Relaxed point defects in Ba3HgNb2O9 (P-3m1)

Each is one defect in a periodic cell, named by the atoms that it adds and removes. Nearby atoms may have rearranged, and its site needn't be the most stable one. Unless it was free, the lattice is the bulk crystal's, which may come from another functional.

One O vacancy (Ba12Hg4Nb8O35, charge +2), loosely relaxed in r2SCAN:
59
Lattice="-5.9167 0 7.3702 -5.9167 0 -7.3702 0 -10.2479 0" pbc="T T T"
Nb -5.86 -6.859 -6.264
O -7.466 -0.913 -5.103
O -4.329 -0.802 -5.135
O -6.35 -8.084 -4.856
O -5.002 -5.822 -4.879
Ba -5.872 -3.284 -4.907
Hg -5.88 -10.157 -3.78
Hg -8.848 -5.159 -3.711
Ba -8.844 -1.743 -2.497
Ba -2.951 -1.73 -2.504
Ba -5.865 -6.819 -2.449
O -7.262 -4.259 -2.368
O -7.469 -9.426 -2.3
O -4.266 -9.402 -2.343
O -2.932 -6.963 -2.315
O -8.798 -6.931 -2.28
O -4.46 -4.19 -2.255
O -5.906 -1.802 -2.309
Nb -8.777 -8.583 -1.262
Nb -5.896 -3.394 -1.262
Nb -2.962 -8.559 -1.232
O -4.51 -7.711 -0.06
Ba -2.998 -5.109 -0.116
O -1.515 -2.494 -0.107
O -8.857 -10.239 -0.02
O -7.424 -7.701 0.04
Ba -8.8 -5.099 -0.036
O -5.942 -5.123 0.011
O -10.373 -2.572 0.037
O -7.435 -2.578 -0.041
O -4.48 -2.563 0.027
Ba -5.88 -0.034 -0.004
O -2.997 -10.23 0.051
O -1.591 -7.547 0.144
O -10.339 -7.673 0.205
O -0.209 -5.093 0.164
Nb -5.884 -6.828 1.185
Nb -2.929 -1.75 1.202
Nb -8.869 -1.716 1.188
O -2.807 -3.426 2.21
O -5.926 -8.429 2.305
O -4.422 -6.085 2.253
O -7.278 -6.035 2.308
O -8.871 -3.274 2.326
O -7.465 -0.897 2.267
Ba -3.047 -8.657 2.426
Ba -5.942 -3.397 2.439
O -4.301 -1.025 2.368
Ba -8.729 -8.625 2.461
Hg -8.927 -5.179 3.599
Hg -5.884 -0.02 3.699
Ba -5.926 -6.839 4.785
O -7.277 -4.252 5.044
O -5.799 -1.885 5.04
O -7.384 -9.321 5.212
O -4.394 -9.25 5.166
O -4.506 -4.393 5.226
Nb -5.921 -3.456 6.124
Ba -5.896 -0.077 7.316

One O vacancy (Ba12Hg4Nb8O35, charge +1, atomic moments summing to 0.7 μB), loosely relaxed in r2SCAN:
59
Lattice="-5.9167 0 7.3702 -5.9167 0 -7.3702 0 -10.2479 0" pbc="T T T"
Nb -5.841 -6.87 -6.222
O -4.349 -0.79 -5.175
O -7.483 -0.895 -5.092
O -6.247 -8.177 -4.877
O -5.006 -5.815 -4.855
Ba -5.841 -3.29 -4.92
Hg -8.474 -5.439 -4.028
Hg -5.84 -10.214 -3.733
O -7.644 -9.44 -2.49
Ba -8.816 -1.853 -2.534
Ba -2.895 -1.756 -2.491
Ba -5.835 -6.852 -2.443
O -2.961 -6.914 -2.257
O -7.315 -4.176 -2.31
O -4.472 -4.187 -2.306
O -5.905 -1.77 -2.252
O -4.419 -9.269 -2.211
O -8.925 -6.902 -2.18
Nb -8.792 -8.612 -1.274
Nb -5.878 -3.424 -1.265
Nb -2.935 -8.557 -1.22
O -7.337 -7.809 -0.063
Ba -8.795 -5.115 -0.115
Ba -2.968 -5.111 -0.137
O -2.957 -10.209 0.019
O -5.931 -5.119 -0.03
O -7.413 -2.573 0.018
O -4.446 -2.584 0.026
O -1.526 -2.54 -0.031
Ba -11.804 -0.086 -0.026
Ba -5.866 -0.052 0.012
O -8.85 -0.019 -0.043
O -4.435 -7.64 0.064
O -1.546 -7.59 0.124
O -0.143 -5.112 0.108
O -10.361 -2.617 0.051
O -10.298 -7.656 0.272
Nb -5.895 -6.836 1.197
Nb -2.917 -1.775 1.203
Nb -8.826 -1.721 1.202
O -7.503 -6.115 2.1
O -2.952 -3.314 2.35
O -7.49 -0.851 2.299
O -4.352 -0.918 2.266
Ba -2.989 -8.711 2.41
O -5.931 -8.38 2.363
O -4.705 -5.902 2.387
O -8.902 -3.227 2.399
Ba -8.722 -8.623 2.469
Ba -5.847 -3.426 2.457
Hg -8.867 -5.194 3.59
Hg -5.823 -0.026 3.716
Ba -5.816 -6.811 4.787
O -7.508 -9.349 5.071
O -4.498 -4.295 5.104
O -7.293 -4.217 5.062
O -5.87 -1.826 5.128
O -4.533 -9.181 5.274
Nb -5.856 -3.479 6.115

One Ba vacancy (Ba11Hg4Nb8O36, charge -3, atomic moments summing to 0.9 μB), loosely relaxed in r2SCAN:
59
Lattice="-5.9167 0 7.3702 -5.9167 0 -7.3702 0 -10.2479 0" pbc="T T T"
Nb -5.918 -6.841 -6.186
O -7.39 -5.984 -5.293
O -4.469 -5.932 -5.302
O -5.878 -8.475 -5.184
O -4.424 -1.073 -5.009
O -7.457 -1.002 -4.997
Ba -5.929 -3.381 -4.894
Hg -5.919 -10.098 -3.657
Hg -8.68 -5.195 -3.653
Hg -3.151 -5.197 -3.656
Ba -8.901 -1.685 -2.522
Ba -2.945 -1.692 -2.521
O -9.046 -7.007 -2.372
O -2.749 -6.995 -2.358
O -7.603 -9.527 -2.263
O -4.225 -9.499 -2.294
O -7.43 -3.968 -2.236
O -4.432 -3.991 -2.247
O -5.9 -1.704 -2.227
Nb -8.866 -8.528 -1.23
Nb -2.962 -8.526 -1.233
Nb -5.922 -3.352 -1.213
Ba -5.917 -10.212 -0.031
O -10.363 -7.683 -0.041
O -7.451 -7.726 0.016
O -4.374 -7.704 0.005
O -1.46 -7.722 -0.026
Ba -8.845 -5.114 -0.044
Ba -2.986 -5.11 -0.049
O -5.932 -5.04 0.026
O -10.338 -2.621 0.002
O -1.475 -2.588 0.016
O -8.95 -10.227 0.1
O -2.928 -10.232 0.091
O -7.345 -2.453 0.076
O -4.468 -2.496 0.073
Nb -5.915 -6.793 1.164
Nb -8.887 -1.715 1.23
Nb -2.952 -1.713 1.228
O -5.882 -8.419 2.237
O -7.328 -6.047 2.248
O -4.516 -6.008 2.239
O -8.764 -3.351 2.266
O -3.016 -3.345 2.28
Ba -8.884 -8.501 2.433
Ba -2.948 -8.512 2.428
O -4.302 -0.871 2.364
O -7.59 -0.818 2.383
Ba -5.915 -3.454 2.487
Hg -5.923 -10.22 3.673
Ba -5.909 -6.869 4.891
O -7.344 -4.19 5.019
O -4.53 -4.245 5.007
O -5.892 -1.835 5.073
O -7.422 -9.44 5.196
O -4.413 -9.421 5.186
Nb -5.92 -3.467 6.097
O -5.939 -5.169 7.239
Ba -5.92 -0.019 7.348

One interstitial O atom (Ba12Hg4Nb8O37, charge -2), loosely relaxed in r2SCAN:
61
Lattice="-5.9167 0 7.3702 -5.9167 0 -7.3702 0 -10.2479 0" pbc="T T T"
Nb -5.991 -6.957 -5.991
O -7.179 -5.37 -5.56
O -5.341 -8.853 -5.533
O -4.466 -6.2 -5.094
Ba -5.793 -3.355 -4.904
O -7.526 -1.114 -4.946
O -4.26 -1.1 -4.892
O -6.98 -7.483 -4.39
Hg -8.567 -5.333 -3.855
Hg -6.021 -9.914 -3.789
Hg -2.973 -5.116 -3.703
Ba -8.831 -1.767 -2.507
Ba -2.954 -1.714 -2.47
O -9.008 -7.043 -2.379
O -4.581 -4.247 -2.367
O -6.032 -1.887 -2.448
O -3.057 -6.992 -2.273
Ba -5.837 -6.782 -2.275
O -4.268 -9.542 -2.201
O -7.42 -9.471 -2.109
O -7.339 -4.384 -2.144
Nb -5.934 -3.353 -1.259
Nb -2.943 -8.582 -1.188
Nb -8.898 -8.539 -1.203
O -10.384 -7.691 -0.151
O -11.604 -5.179 -0.173
O -4.419 -2.518 -0.172
Ba -2.951 -5.12 -0.081
O -10.36 -2.494 -0.087
O -7.354 -2.531 -0.06
O -4.441 -7.761 0.029
O -7.435 -7.604 -0.036
Ba -8.887 -5.183 -0.019
O -1.474 -2.64 0.023
Ba -5.913 -0.032 -0.013
O -2.83 -0.032 0.035
O -1.513 -7.682 0.063
O -5.817 -5.141 0.105
O -8.857 -10.235 0.152
Nb -2.922 -1.802 1.214
Nb -8.877 -1.703 1.242
Nb -5.907 -6.829 1.253
O -8.884 -3.484 2.066
O -6.034 -8.57 2.163
O -3.239 -3.399 2.198
O -4.391 -0.932 2.17
O -7.43 -1.112 2.345
O -4.522 -6.247 2.427
O -7.28 -6.098 2.372
Ba -3.174 -8.694 2.455
Ba -8.815 -8.533 2.498
Ba -5.898 -3.441 2.516
Hg -5.903 -0.04 3.683
Ba -5.879 -6.815 4.95
O -4.469 -4.131 4.91
O -6.09 -1.888 5.013
O -4.232 -9.597 5.09
O -7.397 -9.247 5.096
O -7.29 -4.351 5.105
Nb -5.83 -3.515 6.114
Ba -5.9 -0.083 7.24

One interstitial O atom (Ba12Hg4Nb8O37, charge -1, atomic moments summing to 0.9 μB), loosely relaxed in r2SCAN:
61
Lattice="-5.9167 0 7.3702 -5.9167 0 -7.3702 0 -10.2479 0" pbc="T T T"
Nb -5.918 -6.904 -6.104
O -5.4 -8.795 -5.515
O -7.19 -5.463 -5.473
O -4.437 -6.196 -5.115
O -7.522 -1.063 -4.971
Ba -5.81 -3.352 -4.893
O -4.298 -1.069 -4.924
O -6.908 -7.49 -4.476
Hg -5.989 -9.987 -3.769
Hg -8.661 -5.274 -3.795
Ba -8.832 -1.767 -2.503
Ba -2.97 -1.719 -2.473
O -8.985 -7.061 -2.396
O -6.018 -1.884 -2.429
O -3.05 -6.995 -2.291
Ba -5.821 -6.769 -2.267
O -4.562 -4.241 -2.342
O -4.264 -9.532 -2.239
O -7.32 -4.377 -2.173
O -7.407 -9.451 -2.124
Nb -8.88 -8.554 -1.221
Nb -2.939 -8.579 -1.201
Nb -5.931 -3.362 -1.245
O -10.393 -7.693 -0.155
O -11.641 -5.207 -0.116
Ba -2.959 -5.133 -0.066
O -10.37 -2.51 -0.073
O -4.426 -2.529 -0.135
O -4.446 -7.764 0.006
O -1.514 -7.683 0.044
O -7.441 -7.609 -0.03
Ba -8.879 -5.163 -0.02
O -1.478 -2.656 0.042
O -7.366 -2.546 -0.05
Ba -5.91 -0.032 -0.009
O -2.853 -0.04 0.019
O -8.861 -10.238 0.136
O -5.831 -5.141 0.09
Nb -5.911 -6.83 1.245
Nb -2.927 -1.794 1.214
Nb -8.885 -1.7 1.242
O -8.904 -3.461 2.097
O -6.017 -8.555 2.172
O -3.197 -3.38 2.245
O -4.392 -0.934 2.187
Ba -3.189 -8.702 2.427
O -4.494 -6.232 2.382
O -7.261 -6.083 2.375
O -7.451 -1.093 2.353
Ba -8.795 -8.53 2.503
Ba -5.904 -3.429 2.497
Hg -8.883 -5.109 3.672
Hg -5.904 -0.045 3.685
Ba -5.884 -6.826 4.924
O -4.476 -4.164 4.958
O -6.097 -1.91 5.029
O -4.229 -9.602 5.087
O -7.392 -9.262 5.092
O -7.285 -4.381 5.133
Nb -5.851 -3.506 6.123
Ba -5.908 -0.091 7.238

One interstitial Ba atom (Ba13Hg4Nb8O36, charge +2), loosely relaxed in r2SCAN:
61
Lattice="-5.9167 0 7.3702 -5.9167 0 -7.3702 0 -10.2479 0" pbc="T T T"
Nb -5.882 -6.883 -6.134
O -5.896 -8.591 -5.157
O -7.458 -1.013 -5.179
O -4.376 -6.25 -5.093
Ba -6.266 -3.391 -5.09
O -4.278 -1.213 -5.084
O -7.176 -6.08 -4.999
Hg -3.552 -3.899 -3.86
Hg -5.898 -0.152 -3.71
Ba -9.01 -1.796 -2.58
Ba -5.984 -6.884 -2.548
O -7.198 -4.264 -2.52
O -8.761 -7.085 -2.361
O -5.554 -2.024 -2.439
Ba -2.876 -1.384 -2.355
O -7.503 -9.622 -2.307
O -4.35 -9.381 -2.272
O -4.368 -4.468 -2.186
O -3.608 -6.872 -1.537
Nb -8.804 -8.683 -1.283
Nb -5.948 -3.536 -1.283
Nb -3.079 -8.561 -1.002
O -5.785 -5.265 -0.266
O -7.412 -2.594 -0.285
O -10.3 -7.838 -0.056
Ba -8.856 -5.267 -0.12
O -1.509 -2.721 -0.09
O -10.392 -2.619 -0.083
Ba -5.961 -0.172 -0.123
O -2.863 -0.17 -0.067
O -8.95 -0.145 -0.086
Ba -0.073 -0.049 -0.084
O -7.363 -7.881 -0.044
O -11.773 -5.244 -0.003
O -4.484 -2.61 0.049
O -1.506 -7.754 0.084
Ba -2.967 -5.081 0.102
O -4.51 -8.304 0.454
Nb -8.913 -1.824 0.994
Nb -5.902 -6.95 1.216
Nb -3.084 -1.712 1.205
O -7.104 -5.656 1.846
O -8.525 -3.561 1.827
O -7.471 -1.011 2.125
Ba -9.104 -9.015 2.156
O -4.413 -6.254 2.221
O -3.03 -3.306 2.33
O -4.345 -0.806 2.285
Ba -5.911 -3.415 2.444
Ba -2.826 -8.634 2.517
O -6.484 -8.124 2.623
Hg -6.043 -10.166 3.601
Hg -3.007 -5.188 3.634
Ba -8.277 -6.533 3.78
O -4.346 -9.425 5.002
O -7.212 -4.513 4.964
O -6.008 -1.916 4.967
O -7.579 -9.042 5.056
Ba -5.489 -6.942 5.092
O -4.461 -4.257 5.099
Nb -5.999 -3.515 6.049

One interstitial Hg atom (Ba12Hg5Nb8O36, charge +2), loosely relaxed in r2SCAN:
61
Lattice="-5.9167 0 7.3702 -5.9167 0 -7.3702 0 -10.2479 0" pbc="T T T"
O -5.93 -5.11 -7.34
Nb -5.95 -6.757 -6.209
O -7.22 -0.972 -5.252
O -4.369 -6.171 -5.245
O -7.187 -5.994 -4.988
Ba -6.001 -3.405 -4.957
O -6.071 -8.353 -4.917
Hg -4.915 -9.997 -4.797
O -4.122 -1.566 -4.736
Hg -3.05 -4.965 -3.795
Hg -7.191 -0.062 -3.425
Ba -5.916 -6.831 -2.559
O -4.227 -9.36 -2.473
Ba -9.169 -2.033 -2.454
O -2.934 -6.864 -2.372
O -7.249 -4.236 -2.429
Ba -2.966 -1.667 -2.426
O -9.98 -9.665 -2.253
O -9.012 -7.053 -2.334
O -5.815 -1.758 -2.33
O -4.442 -4.168 -2.221
O -7.176 -9.117 -1.834
Nb -5.944 -3.359 -1.352
Nb -3.005 -8.49 -1.342
Nb -8.982 -8.523 -1.114
O -7.479 -2.458 -0.261
O -4.472 -7.654 -0.167
O -2.927 -10.212 -0.078
O -10.493 -7.791 -0.066
Ba -8.894 -5.114 -0.097
Ba -2.992 -5.095 -0.101
Ba -5.833 -10.223 0.033
O -1.498 -7.617 0.01
O -5.977 -5.021 -0.004
O -1.508 -2.574 -0.017
O -10.393 -2.493 -0.041
O -7.509 -7.49 0.098
O -4.474 -2.476 0.074
O -8.968 -10.15 0.29
Nb -5.899 -6.707 1.115
Nb -8.728 -1.759 1.108
Nb -3.018 -1.709 1.176
O -8.559 -3.515 1.956
O -4.348 -5.99 2.053
O -5.808 -8.387 2.174
Ba -3.078 -8.358 2.225
O -7.3 -1.049 2.179
O -2.938 -3.222 2.34
O -4.098 -0.72 2.38
Ba -8.476 -8.207 2.532
O -7.055 -5.974 2.468
Ba -5.925 -3.448 2.471
Hg -5.862 -10.183 3.62
Hg -3.009 -5.188 3.652
Ba -5.949 -6.737 4.887
O -7.355 -9.187 5.018
O -5.978 -1.859 4.997
O -7.323 -4.277 5.099
O -4.573 -4.285 5.11
Nb -6.004 -3.407 6.154
Ba -6.044 -0.012 7.063

One interstitial Nb atom (Ba12Hg4Nb9O36, charge +5), loosely relaxed in r2SCAN:
61
Lattice="-5.9167 0 7.3702 -5.9167 0 -7.3702 0 -10.2479 0" pbc="T T T"
Ba -5.897 -0.064 -7.297
Nb -5.773 -6.812 -6.243
O -4.48 -5.945 -5.149
O -7.189 -6.562 -4.994
O -5.101 -8.704 -4.924
Ba -5.915 -3.612 -4.925
O -4.633 -1.261 -4.733
Nb -4.028 -9.902 -3.963
Hg -8.767 -5.146 -3.713
Hg -6.708 -0.775 -3.524
Ba -5.922 -6.965 -2.543
O -7.537 -9.193 -2.406
O -4.606 -4.161 -2.449
Ba -9.286 -1.79 -2.414
O -2.898 -6.984 -2.326
O -8.977 -6.871 -2.256
O -7.4 -3.94 -2.275
O -4.635 -9.362 -2.245
Ba -2.882 -1.985 -2.245
O -5.685 -1.625 -1.966
Nb -8.965 -8.61 -1.328
Nb -5.876 -3.45 -1.259
Nb -2.886 -8.531 -1.16
O -1.314 -7.92 -0.161
Ba -8.784 -5.124 -0.166
O -8.96 -0.053 -0.152
O -2.98 -0.067 -0.172
O -4.302 -7.687 -0.051
O -7.222 -7.576 -0.077
O -5.836 -5.077 -0.126
Ba -5.949 -10.145 0
O -10.287 -7.692 0.032
Ba -2.904 -5.163 -0.035
O -0.079 -5.219 0.084
O -4.322 -2.704 0.067
O -1.442 -2.615 0.142
O -10.323 -2.611 0.169
O -7.314 -2.453 0.179
Nb -5.74 -6.729 1.111
Nb -8.82 -1.797 1.146
Nb -3.054 -1.71 1.236
Ba -8.454 -7.849 2.118
O -4.342 -5.852 2.13
O -1.698 -0.458 2.06
O -7.086 -5.772 2.19
O -5.806 -8.252 2.31
O -4.51 -0.924 2.267
O -8.234 -0.296 2.343
Ba -3.078 -8.531 2.525
Ba -5.829 -3.465 2.466
O -8.572 -3.086 2.503
O -2.781 -3.101 2.518
Hg -6.154 -10.221 3.597
Hg -8.825 -5.087 3.672
O -8.146 -9.531 4.562
Ba -5.832 -6.756 4.814
O -4.502 -9.271 5.01
O -7.322 -4.287 5.196
O -4.554 -4.211 5.199
O -6.005 -1.798 5.187
Nb -5.984 -3.427 6.203

One interstitial Nb atom (Ba12Hg4Nb9O36, charge +4, atomic moments summing to 0.9 μB), loosely relaxed in r2SCAN:
61
Lattice="-5.9167 0 7.3702 -5.9167 0 -7.3702 0 -10.2479 0" pbc="T T T"
Ba -5.896 -0.068 -7.278
Nb -5.788 -6.83 -6.239
O -4.472 -5.939 -5.173
O -4.655 -1.167 -5.071
O -7.203 -6.498 -4.991
Ba -5.857 -3.584 -4.955
O -5.172 -8.652 -4.865
Nb -4.067 -9.892 -3.929
Hg -8.755 -5.129 -3.709
Hg -6.612 -0.776 -3.507
O -2.256 -9.538 -2.762
O -7.577 -9.213 -2.456
Ba -5.936 -6.958 -2.541
O -4.634 -4.178 -2.453
Ba -9.268 -1.77 -2.438
O -8.967 -6.865 -2.262
Ba -2.869 -1.986 -2.26
O -4.649 -9.236 -2.165
O -2.782 -6.945 -2.245
O -7.422 -3.879 -2.246
O -5.591 -1.621 -1.93
Nb -8.964 -8.608 -1.34
Nb -2.912 -8.536 -1.155
Nb -5.881 -3.443 -1.234
O -1.323 -7.943 -0.073
O -7.216 -7.598 -0.107
Ba -8.8 -5.12 -0.15
O -5.857 -5.085 -0.123
O -2.98 -0.077 -0.135
O -8.922 -0.028 -0.143
Ba -5.946 -10.14 0.015
O -10.299 -7.698 0.016
O -4.291 -7.653 -0.015
Ba -2.892 -5.163 -0.014
O -0.071 -5.234 0.058
O -10.28 -2.66 0.064
O -4.295 -2.748 0.077
O -1.419 -2.611 0.125
O -7.285 -2.442 0.201
Nb -5.758 -6.729 1.123
Nb -8.846 -1.785 1.166
Nb -3.047 -1.72 1.241
Ba -8.489 -7.926 2.072
O -4.377 -5.837 2.143
O -1.715 -0.495 2.115
O -7.116 -5.794 2.188
O -5.804 -8.265 2.314
O -4.518 -0.963 2.26
O -8.186 -0.398 2.426
Ba -3.056 -8.523 2.504
Ba -5.862 -3.467 2.478
O -8.663 -3.149 2.463
O -2.743 -3.118 2.516
Hg -6.164 -10.213 3.612
Hg -8.843 -5.141 3.691
Ba -5.843 -6.758 4.814
O -4.516 -9.271 5.013
O -4.581 -4.229 5.123
O -7.337 -4.26 5.184
O -5.99 -1.795 5.165
Nb -5.963 -3.424 6.188

O in place of one Ba atom (Ba11Hg4Nb8O37, charge -2), loosely relaxed in r2SCAN:
60
Lattice="-5.9167 0 7.3702 -5.9167 0 -7.3702 0 -10.2479 0" pbc="T T T"
Nb -5.944 -6.867 -6.143
O -4.347 -6.158 -5.309
O -7.193 -5.751 -5.207
O -4.465 -0.901 -5.226
O -6.09 -8.454 -5.14
Ba -5.897 -3.415 -4.892
O -7.536 -0.966 -4.939
Hg -5.811 -10.233 -3.693
Hg -3.101 -5.192 -3.682
Hg -8.667 -5.435 -3.571
O -7.524 -7.989 -2.636
O -4.019 -9.569 -2.458
Ba -2.881 -1.772 -2.452
Ba -8.846 -1.718 -2.491
O -4.532 -3.958 -2.403
O -2.94 -6.954 -2.31
O -7.397 -4.033 -2.253
O -7.203 -9.341 -2.114
O -6.064 -1.66 -2.079
O -9.452 -6.622 -1.921
Nb -2.969 -8.55 -1.244
Nb -8.9 -8.395 -1.199
Nb -5.92 -3.413 -1.231
O -11.702 -5.151 -0.124
O -10.295 -2.6 -0.07
O -2.858 -10.246 0.033
O -10.45 -7.956 0.004
O -4.445 -7.836 -0.002
O -1.541 -7.542 0.023
O -5.851 -5.064 0.016
Ba -2.963 -5.144 -0.026
O -4.393 -2.544 -0.001
Ba -0.02 -0.051 0.001
O -8.805 -0.041 -0.034
O -7.525 -7.654 0.146
Ba -8.81 -5.052 0.064
O -1.458 -2.636 0.114
Ba -5.888 -0.011 0.087
O -7.35 -2.595 0.176
Nb -5.891 -6.825 1.184
Nb -8.852 -1.678 1.214
Nb -2.939 -1.798 1.255
O -4.388 -6.128 2.175
O -5.988 -8.397 2.318
O -7.15 -5.893 2.334
O -3.04 -3.361 2.343
O -4.391 -0.901 2.258
Ba -2.969 -8.64 2.401
O -8.982 -3.267 2.361
O -7.593 -0.836 2.406
Ba -8.898 -8.524 2.469
Ba -5.859 -3.454 2.483
Hg -5.887 -10.232 3.749
O -4.572 -4.033 4.844
O -4.015 -9.406 4.893
Ba -6.036 -6.792 4.853
O -7.348 -4.226 5.107
O -6.079 -1.743 5.191
O -7.235 -9.17 5.254
Nb -5.857 -3.469 6.113

O in place of one Ba atom (Ba11Hg4Nb8O37, charge -4), loosely relaxed in r2SCAN:
60
Lattice="-5.9167 0 7.3702 -5.9167 0 -7.3702 0 -10.2479 0" pbc="T T T"
Ba -5.923 0.001 -7.313
Nb -5.876 -6.892 -6.244
O -4.396 -5.98 -5.343
O -7.171 -5.721 -5.31
O -5.762 -8.447 -5.15
O -7.448 -0.845 -5.116
Ba -5.927 -3.385 -4.854
O -4.432 -1.056 -4.932
Hg -3.149 -5.23 -3.658
Hg -8.443 -5.588 -3.577
Hg -6.124 -9.829 -3.43
O -7.655 -7.888 -2.982
O -3.999 -9.384 -2.62
Ba -8.974 -1.729 -2.487
Ba -2.964 -1.727 -2.517
O -7.265 -3.89 -2.419
O -2.75 -6.857 -2.161
O -4.393 -4.096 -2.151
O -5.6 -1.684 -2.09
O -9.382 -6.527 -1.93
O -7.5 -9.997 -1.762
Nb -8.71 -8.409 -1.453
Nb -2.984 -8.555 -1.264
Nb -5.905 -3.344 -1.216
O -10.467 -7.791 -0.092
O -4.484 -7.801 -0.073
O -3.031 -0.045 -0.068
Ba -2.963 -5.154 -0.004
O -5.989 -5.091 0.026
Ba -8.824 -5.034 0.042
O -7.384 -2.531 0.04
O -7.51 -7.696 0.071
O -10.356 -2.685 0.085
O -1.526 -2.665 0.052
O -1.572 -7.711 0.171
O -4.471 -2.64 0.232
Ba -5.909 -0.074 0.167
O -9.098 -0.026 0.165
Nb -5.923 -6.821 1.133
Nb -2.926 -1.815 1.285
Nb -8.971 -1.676 1.266
O -4.456 -6.057 2.137
Ba -3.067 -8.653 2.319
Ba -8.928 -8.518 2.335
O -5.906 -8.429 2.264
O -7.229 -6.038 2.343
O -7.538 -0.849 2.346
O -8.784 -3.324 2.368
O -2.864 -3.302 2.442
O -4.297 -0.914 2.396
Ba -5.915 -3.524 2.48
Hg -5.961 -0.01 3.737
Ba -5.927 -6.87 4.807
O -4.199 -9.264 4.903
O -7.306 -4.085 4.929
O -4.544 -4.024 4.893
O -7.244 -9.21 5.3
O -5.908 -1.674 5.299
Nb -5.904 -3.48 6.078
O -5.91 -5.209 7.12

O in place of one Ba atom (Ba11Hg4Nb8O37, charge -3, atomic moments summing to 0.9 μB), loosely relaxed in r2SCAN:
60
Lattice="-5.9167 0 7.3702 -5.9167 0 -7.3702 0 -10.2479 0" pbc="T T T"
Ba -5.937 -0.026 -7.316
Nb -5.868 -6.875 -6.25
O -7.081 -5.624 -5.266
O -5.851 -8.44 -5.166
O -7.486 -0.891 -5.024
O -4.428 -0.936 -5.031
Ba -5.926 -3.272 -4.808
Hg -3.154 -5.22 -3.681
Hg -8.261 -5.763 -3.56
Hg -6.085 -9.849 -3.455
O -7.588 -7.98 -2.857
O -4.009 -9.444 -2.557
Ba -8.966 -1.777 -2.524
Ba -2.969 -1.743 -2.483
O -7.329 -3.972 -2.346
O -2.789 -6.875 -2.197
O -4.431 -4.101 -2.203
O -5.717 -1.735 -2.239
O -9.308 -6.607 -1.97
O -7.502 -9.955 -1.78
Nb -8.793 -8.492 -1.307
Nb -2.982 -8.531 -1.249
Nb -5.916 -3.358 -1.232
O -10.508 -7.819 -0.137
O -4.498 -7.82 -0.063
Ba -2.962 -5.135 0.009
Ba -8.813 -5.023 0.023
O -10.332 -2.605 0.003
O -7.374 -2.507 0.041
O -2.972 -0.014 -0.016
O -9.046 -10.185 0.108
O -7.546 -7.647 0.096
O -5.927 -5.062 0.052
O -4.449 -2.553 0.108
O -1.488 -2.637 0.091
O -1.604 -7.612 0.186
Ba -5.879 -0.063 0.163
Nb -5.912 -6.804 1.162
Nb -8.947 -1.661 1.248
Nb -2.934 -1.808 1.274
O -10.217 -6.114 2.006
O -4.405 -6.154 2.165
Ba -3.093 -8.688 2.317
O -5.984 -8.432 2.265
O -8.904 -3.283 2.337
O -7.532 -0.868 2.334
Ba -8.929 -8.534 2.39
O -7.172 -5.945 2.365
O -2.975 -3.326 2.384
O -4.343 -0.918 2.358
Ba -5.87 -3.482 2.492
Hg -5.976 -10.23 3.751
Ba -5.933 -6.828 4.802
O -4.171 -9.286 4.874
O -4.568 -4.062 4.893
O -7.344 -4.125 5
O -5.977 -1.705 5.231
O -7.229 -9.172 5.333
Nb -5.9 -3.474 6.084
O -5.849 -5.195 7.158

O in place of one Hg atom (Ba12Hg3Nb8O37, charge -2), loosely relaxed in r2SCAN:
60
Lattice="-5.9167 0 7.3702 -5.9167 0 -7.3702 0 -10.2479 0" pbc="T T T"
Nb -5.972 -6.852 -6.102
O -7.268 -0.822 -5.58
O -5.816 -8.44 -5.113
O -7.439 -6.218 -5.029
O -4.61 -5.935 -5.041
O -4.154 -0.853 -4.932
Ba -5.914 -3.074 -4.798
O -7.22 -0.828 -4.125
Hg -3.046 -5.08 -3.641
O -7.132 -4.185 -2.575
Ba -5.927 -6.882 -2.502
Ba -3.068 -1.616 -2.511
O -4.325 -9.234 -2.379
Ba -8.916 -1.721 -2.427
O -2.832 -6.912 -2.258
O -7.379 -9.164 -2.149
O -8.718 -6.782 -2.082
O -5.684 -1.82 -2.096
O -4.352 -4.216 -2.045
Nb -8.839 -8.481 -1.19
Nb -3.028 -8.547 -1.225
Nb -5.987 -3.47 -1.246
Ba -5.934 -10.229 -0.169
O -1.631 -2.583 -0.233
O -6.125 -5.244 -0.083
O -7.494 -2.663 -0.127
O -3.111 -0.068 -0.089
O -4.449 -7.651 -0.046
O -1.438 -7.735 -0.001
O -10.354 -7.618 0.018
Ba -2.959 -5.183 0.042
O -0.098 -5.075 0.012
O -8.946 -0.027 -0.038
Ba -8.951 -5.115 0.12
O -10.455 -2.499 0.14
O -4.559 -2.684 0.249
O -7.411 -7.835 0.273
Nb -3.081 -1.803 1.14
Nb -8.905 -1.651 1.221
Nb -5.941 -6.832 1.279
O -7.284 -0.899 2.045
O -4.611 -5.66 2.138
O -8.756 -3.275 2.313
O -2.677 -3.265 2.28
O -7.32 -6.128 2.418
O -4.14 -0.914 2.444
Ba -9.066 -8.555 2.54
O -5.505 -8.284 2.457
Ba -6.025 -3.387 2.505
Ba -2.657 -8.806 2.613
Hg -5.945 -10.203 3.609
Hg -3.055 -5.149 3.682
Ba -5.965 -6.856 4.936
O -7.089 -4.284 4.895
O -4.267 -9.248 5.039
O -7.474 -9.386 5.085
O -5.82 -1.803 5.05
O -4.347 -4.143 5.274
Nb -5.956 -3.415 6.156
Ba -5.861 -10.162 7.233
